Relaxed surfaces of LuYO4 (Cm)

Miller indices refer to the conventional cell with roughly a = 6.8 Å, b = 3.7 Å, c = 6.1 Å, beta = 95.8°. A slab's termination, or an adsorbate's site, needn't be the most stable one. Unless it was free, the lattice is the bulk crystal's, which may come from another functional.

A (11-1) slab (5 Lu, 20 O and 5 Y atoms), relaxed in r2SCAN with the first 9 atoms held:
30
Lattice="3.8455 0 0 1.5484 6.73 0 0 0 28.5821" pbc="T T F"
O 4.453 3.115 11.841
O 3.667 6.098 12.241
O 2.324 1.91 13.444
O 1.547 4.79 13.899
Lu 4.229 2.777 14.168
Y 3.87 6.561 14.439
O 2.721 4.503 14.738
O 0.386 0.756 15.138
O 4.438 3.298 16.341
O 3.511 5.828 7.804
O 1.045 2.007 8.072
Lu 1.583 6.699 8.423
Y 3.533 3.804 8.691
O 2.279 1.792 8.87
O 1.577 4.663 9.413
O 0.195 0.517 10.546
O 3.286 3.401 10.996
Lu 2.107 1.395 11.243
Y 1.76 5.172 11.56
O 3.647 6.199 16.786
Lu 2.497 4.159 17.029
Y 0.593 1.232 17.375
O 4.834 5.898 17.597
O 2.507 2.166 18.058
O 2.69 4.732 19.141
O 0.421 0.791 19.824
Lu 4.57 5.549 19.825
Y 2.679 2.696 20.247
O 1.737 0.58 20.478
O 4.6 3.639 20.833

A (010) slab (6 Lu, 24 O and 6 Y atoms), relaxed in r2SCAN:
36
Lattice="6.1032 0 0 0.7122 6.7323 0 0 0 24.4239" pbc="T T F"
O 2.418 5.289 7.582
O 3.919 0.272 7.683
O 5.831 2.125 7.749
O 1.817 3.93 7.671
Y 3.633 2.411 7.758
Lu 6.068 0.02 7.856
Lu 0.389 3.368 9.413
Y 3.887 5.8 9.382
O 1.389 0.588 9.526
O 2.146 1.844 9.474
O 4.236 3.586 9.47
O 6.203 5.574 9.518
Lu 6.086 0.003 11.35
O 3.859 0.231 11.282
O 5.862 2.201 11.289
Y 3.574 2.442 11.331
O 1.736 3.946 11.282
O 2.488 5.213 11.278
O 1.38 0.58 13.142
O 2.132 1.847 13.146
Lu 6.442 3.369 13.074
O 4.215 3.597 13.142
O 6.218 5.567 13.135
Y 3.93 5.808 13.093
O 5.847 2.208 14.906
O 1.745 3.954 14.898
O 2.502 5.21 14.95
Lu 0.033 0.002 15.011
O 3.88 0.22 14.954
Y 3.53 2.434 15.041
Lu 6.424 3.386 16.568
O 4.275 3.638 16.741
O 6.187 5.492 16.675
Y 3.989 5.777 16.666
O 1.461 0.564 16.753
O 2.062 1.923 16.842

A (201) slab (5 Lu, 20 O and 5 Y atoms), relaxed in r2SCAN with the first 11 atoms held:
30
Lattice="3.6496 0 0 -1.8248 7.2838 0 0 0 28.5768" pbc="T T F"
O 0 0.378 11.824
O 0 2.938 12.465
O 0 5.613 13.291
O 1.825 0.993 13.877
Y 1.825 6.728 14.009
Lu 0 3.744 14.528
O 1.825 2.249 14.645
O 1.825 4.81 15.286
O 0 0.201 16.112
O 0 2.865 16.697
Y 1.825 1.316 16.829
O 0 1.819 7.798
O 0 4.48 8.252
Y 1.825 2.933 8.392
O 0 5.849 8.83
Lu 0 0.071 9.007
O 1.825 1.054 9.743
O 1.825 3.742 10.484
Y 0 4.854 11.141
O 1.825 6.392 11.079
Lu 1.825 1.894 11.757
Lu 1.825 5.611 17.389
O 0 4.111 17.484
O 0 6.684 18.103
O 1.825 2.12 18.871
Y 0 3.166 19.638
O 1.825 4.716 19.679
Lu 1.825 0.256 20.129
O 1.825 6.047 20.348
O 0 1.316 20.767

A (001) slab (3 Lu, 12 O and 3 Y atoms), relaxed in r2SCAN with the first 8 atoms held:
18
Lattice="3.6496 0 0 -1.8248 3.3849 0 0 0 31.7354" pbc="T T F"
O 1.825 2.748 11.947
O 1.825 0.581 13.719
Lu 1.825 2.745 14.188
O 0 2.016 15.498
O 0 0.682 16.12
Y 0 3.321 17.484
O 1.825 2.106 18.016
O 0 3.324 19.789
O 1.825 1.244 7.621
Lu 0 0.062 8.121
O 0 2.661 9.436
O 0 1.315 10.041
Y 1.825 0.579 11.421
Lu 1.825 2.101 20.265
O 0 1.377 21.575
O 0 0.034 22.183
Y 0 2.629 23.559
O 1.825 1.443 24.091
